Relaxed crystal structures

ZrSn15O32 (Fmmm), relaxed in r2SCANh:
{"group": "Fmmm", "cell": {"a": 12.773, "b": 13.43, "c": 13.445}, "sites": [["Zr", "4a", 0, 0, 0], ["Sn", "4b", 0, 0, 0.5], ["Sn", "8c", 0, 0.25, 0.25], ["Sn", "8f", 0.25, 0.25, 0.25], ["Sn", "8g", 0.251, 0, 0], ["Sn", "16n", 0.125, 0, 0.2514], ["Sn", "16o", 0.1254, 0.2502, 0], ["O", "8i", 0, 0, 0.1554], ["O", "8i", 0, 0, 0.3484], ["O", "16j", 0.25, 0.25, 0.0974], ["O", "16m", 0, 0.2491, 0.0969], ["O", "16n", 0.2494, 0, 0.1529], ["O", "16o", 0.1247, 0.4029, 0], ["O", "16o", 0.1272, 0.0979, 0], ["O", "32p", 0.1249, 0.1529, 0.2505]]}

Sn16O31Se (Fmm2), relaxed in r2SCANh:
{"group": "Fmm2", "cell": {"a": 12.838, "b": 13.424, "c": 13.733}, "sites": [["Sn", "4a", 0, 0, 0], ["Sn", "4a", 0, 0, 0.4698], ["Sn", "8b", 0.25, 0.25, 0.2189], ["Sn", "8c", 0, 0.2489, 0.72], ["Sn", "8d", 0.1257, 0, 0.2307], ["Sn", "8d", 0.1335, 0, 0.7035], ["Sn", "8d", 0.2475, 0, 0.9684], ["Sn", "16e", 0.1254, 0.2497, 0.4709], ["O", "4a", 0, 0, 0.1405], ["O", "4a", 0, 0, 0.3232], ["O", "4a", 0, 0, 0.6162], ["O", "8b", 0.25, 0.25, 0.0664], ["O", "8b", 0.25, 0.25, 0.3729], ["O", "8c", 0, 0.2494, 0.8735], ["O", "8c", 0, 0.25, 0.067], ["O", "8d", 0.2409, 0, 0.1218], ["O", "8d", 0.2485, 0, 0.8174], ["O", "16e", 0.1243, 0.1528, 0.2235], ["O", "16e", 0.1256, 0.0976, 0.9818], ["O", "16e", 0.1268, 0.0962, 0.4709], ["O", "16e", 0.1276, 0.1548, 0.7113], ["Se", "4a", 0, 0, 0.8254]]}

MnSn15O32 (Fmmm), relaxed in r2SCANh:
{"group": "Fmmm", "cell": {"a": 12.679, "b": 13.347, "c": 13.363}, "sites": [["Mn", "4a", 0, 0, 0], ["Sn", "4b", 0, 0, 0.5], ["Sn", "8c", 0, 0.25, 0.25], ["Sn", "8f", 0.25, 0.25, 0.25], ["Sn", "8g", 0.2472, 0, 0], ["Sn", "16n", 0.124, 0, 0.2485], ["Sn", "16o", 0.1243, 0.2462, 0], ["O", "8h", 0, 0.1447, 0], ["O", "8h", 0, 0.3443, 0], ["O", "16k", 0.25, 0.0966, 0.25], ["O", "16m", 0, 0.0976, 0.2525], ["O", "16n", 0.1164, 0, 0.0933], ["O", "16n", 0.1259, 0, 0.4027], ["O", "16o", 0.2487, 0.3473, 0], ["O", "32p", 0.1251, 0.2481, 0.1528]]}

Sn16O31Te (Fmm2), no spin, relaxed in r2SCANh:
{"group": "Fmm2", "cell": {"a": 12.869, "b": 13.442, "c": 13.878}, "sites": [["Sn", "4a", 0, 0, 0], ["Sn", "4a", 0, 0, 0.4599], ["Sn", "8b", 0.25, 0.25, 0.2092], ["Sn", "8c", 0, 0.249, 0.7105], ["Sn", "8d", 0.126, 0, 0.2252], ["Sn", "8d", 0.1356, 0, 0.6876], ["Sn", "8d", 0.2468, 0, 0.9586], ["Sn", "16e", 0.1256, 0.2495, 0.462], ["O", "4a", 0, 0, 0.1372], ["O", "4a", 0, 0, 0.3159], ["O", "4a", 0, 0, 0.6038], ["O", "8b", 0.25, 0.25, 0.0566], ["O", "8b", 0.25, 0.25, 0.3637], ["O", "8c", 0, 0.2502, 0.8645], ["O", "8c", 0, 0.2496, 0.0575], ["O", "8d", 0.2374, 0, 0.1122], ["O", "8d", 0.2486, 0, 0.8089], ["O", "16e", 0.1241, 0.1527, 0.2152], ["O", "16e", 0.1259, 0.0978, 0.9755], ["O", "16e", 0.1274, 0.0959, 0.4624], ["O", "16e", 0.1284, 0.1558, 0.6988], ["Te", "4a", 0, 0, 0.8187]]}

Sn16O31S (Fmm2), relaxed in r2SCANh:
{"group": "Fmm2", "cell": {"a": 12.819, "b": 13.419, "c": 13.658}, "sites": [["Sn", "4a", 0, 0, 0], ["Sn", "4a", 0, 0, 0.4756], ["Sn", "8b", 0.25, 0.25, 0.2249], ["Sn", "8c", 0, 0.249, 0.7258], ["Sn", "8d", 0.1255, 0, 0.2342], ["Sn", "8d", 0.132, 0, 0.7127], ["Sn", "8d", 0.248, 0, 0.9744], ["Sn", "16e", 0.1253, 0.2498, 0.4764], ["O", "4a", 0, 0, 0.1426], ["O", "4a", 0, 0, 0.3277], ["O", "4a", 0, 0, 0.6234], ["O", "8b", 0.25, 0.25, 0.0723], ["O", "8b", 0.25, 0.25, 0.3786], ["O", "8c", 0, 0.2492, 0.879], ["O", "8c", 0, 0.2498, 0.5728], ["O", "8d", 0.243, 0, 0.1277], ["O", "8d", 0.2486, 0, 0.8229], ["O", "16e", 0.1244, 0.1528, 0.2285], ["O", "16e", 0.1264, 0.0964, 0.4763], ["O", "16e", 0.1255, 0.0975, 0.9854], ["O", "16e", 0.1271, 0.1543, 0.7189], ["S", "4a", 0, 0, 0.8294]]}

Sn15GeO32 (Fmmm), relaxed in r2SCANh:
{"group": "Fmmm", "cell": {"a": 12.672, "b": 13.348, "c": 13.365}, "sites": [["Sn", "4a", 0, 0, 0], ["Sn", "8c", 0, 0.25, 0.25], ["Sn", "8f", 0.25, 0.25, 0.25], ["Sn", "8g", 0.2531, 0, 0], ["Sn", "16n", 0.1241, 0, 0.2514], ["Sn", "16o", 0.1243, 0.2538, 0], ["Ge", "4b", 0, 0, 0.5], ["O", "8h", 0, 0.1557, 0], ["O", "8h", 0, 0.3557, 0], ["O", "16k", 0.25, 0.0966, 0.25], ["O", "16m", 0, 0.0976, 0.2475], ["O", "16n", 0.1159, 0, 0.4065], ["O", "16n", 0.1261, 0, 0.0973], ["O", "16o", 0.2488, 0.1527, 0], ["O", "32p", 0.1251, 0.2482, 0.3472]]}

Sn15SiO32 (Fmmm), relaxed in r2SCANh:
{"group": "Fmmm", "cell": {"a": 12.625, "b": 13.312, "c": 13.328}, "sites": [["Sn", "4a", 0, 0, 0], ["Sn", "8c", 0, 0.25, 0.25], ["Sn", "8f", 0.25, 0.25, 0.25], ["Sn", "8g", 0.2548, 0, 0], ["Sn", "16n", 0.1236, 0, 0.2527], ["Sn", "16o", 0.1237, 0.2561, 0], ["Si", "4b", 0, 0, 0.5], ["O", "8h", 0, 0.1573, 0], ["O", "8h", 0, 0.361, 0], ["O", "16k", 0.25, 0.0964, 0.25], ["O", "16m", 0, 0.0979, 0.2464], ["O", "16n", 0.11, 0, 0.4091], ["O", "16n", 0.1267, 0, 0.0976], ["O", "16o", 0.2482, 0.1525, 0], ["O", "32p", 0.1251, 0.247, 0.3473]]}

TiSn15O32 (Fmmm), relaxed in r2SCANh:
{"group": "Fmmm", "cell": {"a": 12.698, "b": 13.384, "c": 13.391}, "sites": [["Ti", "4a", 0, 0, 0], ["Sn", "4b", 0, 0, 0.5], ["Sn", "8c", 0, 0.25, 0.25], ["Sn", "8f", 0.25, 0.25, 0.25], ["Sn", "8g", 0.2481, 0, 0], ["Sn", "16n", 0.1245, 0, 0.2492], ["Sn", "16o", 0.1244, 0.2483, 0], ["O", "8h", 0, 0.1485, 0], ["O", "8h", 0, 0.3461, 0], ["O", "16k", 0.25, 0.0969, 0.25], ["O", "16m", 0, 0.0974, 0.2518], ["O", "16n", 0.1191, 0, 0.095], ["O", "16n", 0.1258, 0, 0.4028], ["O", "16o", 0.2497, 0.3473, 0], ["O", "32p", 0.125, 0.2489, 0.1528]]}

HfSn15O32 (Fmmm), relaxed in r2SCANh:
{"group": "Fmmm", "cell": {"a": 12.763, "b": 13.427, "c": 13.438}, "sites": [["Hf", "4a", 0, 0, 0], ["Sn", "4b", 0, 0, 0.5], ["Sn", "8c", 0, 0.25, 0.25], ["Sn", "8f", 0.25, 0.25, 0.25], ["Sn", "8g", 0.2506, 0, 0], ["Sn", "16n", 0.125, 0, 0.2511], ["Sn", "16o", 0.1254, 0.2502, 0], ["O", "8i", 0, 0, 0.1546], ["O", "8i", 0, 0, 0.3481], ["O", "16j", 0.25, 0.25, 0.0973], ["O", "16m", 0, 0.2495, 0.097], ["O", "16n", 0.2495, 0, 0.1529], ["O", "16o", 0.1248, 0.4029, 0], ["O", "16o", 0.1262, 0.0977, 0], ["O", "32p", 0.1249, 0.1529, 0.2503]]}

Sn16O31S (Cm), no spin, relaxed in r2SCANh:
{"group": "Cm", "cell": {"a": 13.43, "b": 12.815, "c": 9.611, "beta": 134.79}, "sites": [["Sn", "2a", 0, 0, 0], ["Sn", "2a", 0.4794, 0, 0.9541], ["Sn", "4b", 0.48, 0.2498, 0.4527], ["Sn", "2a", 0.9782, 0, 0.4535], ["Sn", "2a", 0.4802, 0, 0.4552], ["Sn", "4b", 0.238, 0.1255, 0.4702], ["Sn", "4b", 0.7173, 0.1314, 0.4304], ["Sn", "4b", 0.9791, 0.2482, 0.9522], ["Sn", "4b", 0.7301, 0.1256, 0.9556], ["Sn", "4b", 0.2309, 0.1251, 0.956], ["O", "2a", 0.1438, 0, 0.2862], ["O", "2a", 0.3338, 0, 0.6576], ["O", "2a", 0.6252, 0, 0.2504], ["O", "4b", 0.3299, 0.2494, 0.1476], ["O", "4b", 0.6308, 0.2504, 0.76], ["O", "2a", 0.1345, 0, 0.7611], ["O", "2a", 0.6333, 0, 0.7611], ["O", "2a", 0.829, 0, 0.1475], ["O", "2a", 0.3296, 0, 0.1494], ["O", "4b", 0.1292, 0.2436, 0.2587], ["O", "4b", 0.8289, 0.2488, 0.6489], ["O", "4b", 0.384, 0.1247, 0.4566], ["O", "4b", 0.0814, 0.1244, 0.4624], ["O", "4b", 0.5785, 0.1262, 0.9584], ["O", "4b", 0.383, 0.1265, 0.9529], ["O", "4b", 0.0905, 0.126, 0.9804], ["O", "4b", 0.8874, 0.1253, 0.9648], ["O", "4b", 0.8734, 0.1284, 0.4307], ["O", "4b", 0.5747, 0.1256, 0.4509], ["S", "2a", 0.8606, 0, 0.6626]]}
